Relaxed structures: Fm-3m BaSe(100) on Cmc21 Ca3Ti2O7(100)

5 cells of BaSe(100) on 4 of Ca3Ti2O7(100), with [031] along [010]; the film is strained by +4.0% and +3.3% in the plane and −1.1% along its normal. The learned potential PET-MAD placed the film on the substrate, for up to three pairs of terminations. DFT then relaxed up to 6 Å on each side of the interface, with the rest of the substrate held and the rest of the film rigid, and the same atoms of each slab alone.

The interface (30 Ba, 48 Ca, 112 O, 30 Se and 32 Ti atoms), relaxed in r2SCAN+rVV10:
252
Lattice="10.7991 0 0 0 10.8714 0 0 0 50.4" pbc="T T F"
O 3.705 0.065 7.029
O 9.105 0.065 7.029
O 1.698 2.784 7.029
O 7.098 2.784 7.029
O 3.705 5.501 7.029
O 9.105 5.501 7.029
O 1.698 8.219 7.029
O 7.098 8.219 7.029
Ca 1.457 0.459 7.24
Ca 6.856 0.459 7.24
Ca 3.951 3.181 7.241
Ca 9.351 3.181 7.241
Ca 1.457 5.895 7.24
Ca 6.856 5.895 7.24
Ca 3.951 8.617 7.241
Ca 9.351 8.617 7.241
O 5.151 1.801 8.652
O 10.551 1.801 8.652
O 0.252 4.52 8.653
O 5.651 4.52 8.653
O 5.151 7.237 8.652
O 10.551 7.237 8.652
O 0.252 9.956 8.653
O 5.651 9.956 8.653
Ti 4.054 0.261 8.885
Ti 9.454 0.261 8.885
Ti 1.35 2.978 8.883
Ti 6.749 2.978 8.883
Ti 4.054 5.697 8.885
Ti 9.454 5.697 8.885
Ti 1.35 8.413 8.883
Ti 6.749 8.413 8.883
O 2.455 1.294 9.185
O 7.855 1.294 9.185
O 2.946 4.013 9.186
O 8.346 4.013 9.186
O 2.455 6.73 9.185
O 7.855 6.73 9.185
O 2.946 9.449 9.186
O 8.346 9.449 9.186
Ca 1.363 0.009 10.847
Ca 6.763 0.009 10.847
O 4.432 0.291 10.832
O 9.832 0.291 10.832
Ca 4.04 2.73 10.848
Ca 9.44 2.73 10.848
O 0.969 3.008 10.833
O 6.369 3.008 10.833
Ca 1.363 5.445 10.847
Ca 6.763 5.445 10.847
O 4.432 5.726 10.832
O 9.832 5.726 10.832
Ca 4.04 8.165 10.848
Ca 9.44 8.165 10.848
O 0.969 8.444 10.833
O 6.369 8.444 10.833
O 2.491 1.343 12.457
O 7.89 1.343 12.457
O 2.909 4.061 12.457
O 8.308 4.061 12.457
O 2.491 6.779 12.457
O 7.89 6.779 12.457
O 2.909 9.497 12.457
O 8.308 9.497 12.457
Ti 4.052 0.228 12.751
Ti 9.451 0.228 12.751
Ti 1.348 2.946 12.751
Ti 6.747 2.946 12.751
Ti 4.052 5.664 12.751
Ti 9.451 5.664 12.751
Ti 1.348 8.381 12.751
Ti 6.747 8.381 12.751
O 5.189 1.768 12.989
O 10.588 1.768 12.989
O 0.211 4.486 12.989
O 5.61 4.486 12.989
O 5.189 7.203 12.989
O 10.588 7.203 12.989
O 0.211 9.921 12.989
O 5.61 9.921 12.989
Ca 1.393 0.407 14.463
Ca 6.793 0.407 14.463
Ca 4.006 3.125 14.463
Ca 9.406 3.125 14.463
Ca 1.393 5.843 14.463
Ca 6.793 5.843 14.463
Ca 4.006 8.561 14.463
Ca 9.406 8.561 14.463
O 3.713 0.103 14.658
O 9.112 0.103 14.658
O 1.687 2.821 14.658
O 7.086 2.821 14.658
O 3.713 5.539 14.658
O 9.112 5.539 14.658
O 1.687 8.257 14.658
O 7.086 8.257 14.658
O 1.013 0.103 16.691
O 6.413 0.103 16.691
O 4.387 2.821 16.691
O 9.786 2.821 16.691
O 1.013 5.539 16.691
O 6.413 5.539 16.691
O 4.387 8.257 16.691
O 9.786 8.257 16.691
Ca 4.093 0.407 16.885
Ca 9.493 0.407 16.885
Ca 1.306 3.125 16.885
Ca 6.706 3.125 16.885
Ca 4.093 5.843 16.885
Ca 9.493 5.843 16.885
Ca 1.306 8.561 16.885
Ca 6.706 8.561 16.885
O 2.489 1.768 18.359
O 7.888 1.768 18.359
O 2.911 4.486 18.359
O 8.31 4.486 18.359
O 2.489 7.203 18.359
O 7.888 7.203 18.359
O 2.911 9.921 18.359
O 8.31 9.921 18.359
Ti 1.352 0.228 18.597
Ti 6.751 0.228 18.597
Ti 4.048 2.946 18.597
Ti 9.447 2.946 18.597
Ti 1.352 5.664 18.597
Ti 6.751 5.664 18.597
Ti 4.048 8.381 18.597
Ti 9.447 8.381 18.597
O 5.191 1.343 18.892
O 10.59 1.343 18.892
O 0.209 4.061 18.892
O 5.609 4.061 18.892
O 5.191 6.779 18.892
O 10.59 6.779 18.892
O 0.209 9.497 18.892
O 5.609 9.497 18.892
Ca 4.045 10.869 20.447
O 1.706 0.31 20.468
O 7.166 0.326 20.522
Ca 6.728 2.743 20.517
Ca 1.325 2.758 20.516
O 3.664 3.048 20.482
Ca 4.04 5.482 20.5
O 1.668 5.675 20.533
Ca 1.331 8.116 20.521
Ca 6.764 8.14 20.495
O 3.663 8.386 20.464
Ca 9.459 10.844 20.514
O 9.068 3.048 20.594
Ca 9.504 5.454 20.561
O 7.176 5.732 20.588
O 9.08 8.399 20.571
O 5.121 1.335 22.044
O 5.214 6.763 22.14
O 0.212 9.476 22.094
O 5.663 9.494 22.05
O 10.506 1.288 22.204
O 5.685 4.027 22.239
O 0.228 3.99 22.301
O 10.608 6.722 22.281
Ti 1.307 0.236 22.352
Ti 4.045 3.012 22.414
Ti 4.135 8.419 22.375
Ti 6.69 0.321 22.458
Ti 9.364 2.951 22.541
Ti 1.402 5.593 22.504
Ti 9.472 8.378 22.536
O 2.919 9.925 22.495
O 2.409 1.812 22.551
O 3.045 4.594 22.565
Ti 6.779 5.701 22.551
O 7.768 1.856 22.735
O 2.508 7.19 22.657
O 8.306 9.939 22.793
O 8.364 4.538 22.885
O 7.914 7.242 22.869
Ca 3.909 0.473 23.909
Ca 1.517 8.635 24.014
Ca 4.029 6.037 24.116
O 1.14 0.028 24.231
Ca 9.632 0.264 24.164
Ca 1.226 2.851 24.178
O 4.431 8.392 24.199
Ca 6.68 8.799 24.151
O 6.127 0.192 24.265
O 4.198 2.743 24.258
Ca 6.47 3.163 24.27
Ca 9.729 5.865 24.268
O 1.284 5.321 24.425
O 6.287 5.63 24.438
O 10.052 8.338 24.396
O 9.723 2.616 24.47
Ba 6.569 6.449 27.021
Se 3.247 7.722 27.029
Se 7.849 9.937 26.961
Ba 4.804 0.279 27.133
Se 1.495 1.508 27.099
Ba 9.103 2.468 27.099
Ba 2.161 4.709 27.1
Ba 0.043 8.841 27.081
Se 5.905 3.324 27.217
Se 9.768 5.682 27.205
Se 4.603 0.184 30.321
Ba 1.35 1.313 30.324
Se 2.373 4.588 30.349
Se 6.667 6.724 30.327
Ba 3.442 7.811 30.313
Se 0.206 8.912 30.335
Ba 7.814 9.972 30.324
Se 8.924 2.36 30.374
Ba 5.654 3.467 30.378
Ba 9.908 5.646 30.406
Ba 4.556 0.207 33.62
Se 1.316 1.294 33.62
Ba 8.875 2.381 33.62
Se 5.635 3.468 33.62
Ba 2.396 4.555 33.62
Se 9.955 5.643 33.62
Ba 6.715 6.73 33.62
Se 3.476 7.817 33.62
Ba 0.236 8.904 33.62
Se 7.795 9.991 33.62
Se 4.556 0.207 36.887
Ba 1.316 1.294 36.887
Se 8.875 2.381 36.887
Ba 5.635 3.468 36.887
Se 2.396 4.555 36.887
Ba 9.955 5.643 36.887
Se 6.715 6.73 36.887
Ba 3.476 7.817 36.887
Se 0.236 8.904 36.887
Ba 7.795 9.991 36.887
Ba 4.561 0.207 40.174
Se 1.313 1.29 40.167
Ba 8.881 2.381 40.174
Se 5.633 3.464 40.167
Ba 2.401 4.556 40.174
Se 9.952 5.638 40.167
Ba 6.721 6.73 40.174
Se 3.473 7.813 40.167
Ba 0.241 8.904 40.174
Se 7.792 9.987 40.167
Se 4.555 0.199 43.384
Ba 1.317 1.286 43.354
Se 8.875 2.374 43.384
Ba 5.636 3.46 43.354
Se 2.395 4.548 43.384
Ba 9.956 5.635 43.354
Se 6.715 6.722 43.384
Ba 3.477 7.809 43.354
Se 0.235 8.896 43.384
Ba 7.796 9.983 43.354

The strained slab of Fm-3m BaSe(100) alone (30 Ba and 30 Se atoms), relaxed in r2SCAN+rVV10:
60
Lattice="10.7991 0 0 0 10.8714 0 0 0 30.24" pbc="T T F"
Ba 4.561 0.206 7.019
Se 1.32 1.295 6.99
Ba 8.88 2.38 7.019
Se 5.64 3.469 6.99
Ba 2.401 4.554 7.019
Se 9.959 5.643 6.99
Ba 6.721 6.729 7.019
Se 3.48 7.818 6.99
Ba 0.241 8.903 7.019
Se 7.799 9.992 6.99
Se 4.558 0.212 10.205
Ba 1.32 1.298 10.198
Se 8.877 2.386 10.205
Ba 5.64 3.473 10.198
Se 2.398 4.56 10.205
Ba 9.959 5.647 10.198
Se 6.718 6.735 10.205
Ba 3.48 7.821 10.198
Se 0.238 8.909 10.205
Ba 7.8 9.995 10.198
Ba 4.559 0.214 13.485
Se 1.32 1.301 13.485
Ba 8.879 2.389 13.485
Se 5.639 3.476 13.485
Ba 2.4 4.563 13.485
Se 9.959 5.65 13.485
Ba 6.719 6.737 13.485
Se 3.479 7.824 13.485
Ba 0.24 8.911 13.485
Se 7.799 9.998 13.485
Se 4.559 0.214 16.753
Ba 1.32 1.301 16.753
Se 8.879 2.389 16.753
Ba 5.639 3.476 16.753
Se 2.4 4.563 16.753
Ba 9.959 5.65 16.753
Se 6.719 6.737 16.753
Ba 3.479 7.824 16.753
Se 0.24 8.911 16.753
Ba 7.799 9.998 16.753
Ba 4.565 0.214 20.04
Se 1.317 1.297 20.033
Ba 8.884 2.389 20.04
Se 5.636 3.472 20.033
Ba 2.405 4.563 20.04
Se 9.956 5.646 20.033
Ba 6.725 6.737 20.04
Se 3.476 7.82 20.033
Ba 0.245 8.912 20.04
Se 7.796 9.995 20.033
Se 4.559 0.207 23.25
Ba 1.321 1.294 23.219
Se 8.878 2.381 23.25
Ba 5.64 3.468 23.219
Se 2.399 4.555 23.25
Ba 9.96 5.642 23.219
Se 6.719 6.73 23.25
Ba 3.48 7.816 23.219
Se 0.239 8.904 23.25
Ba 7.8 9.991 23.219
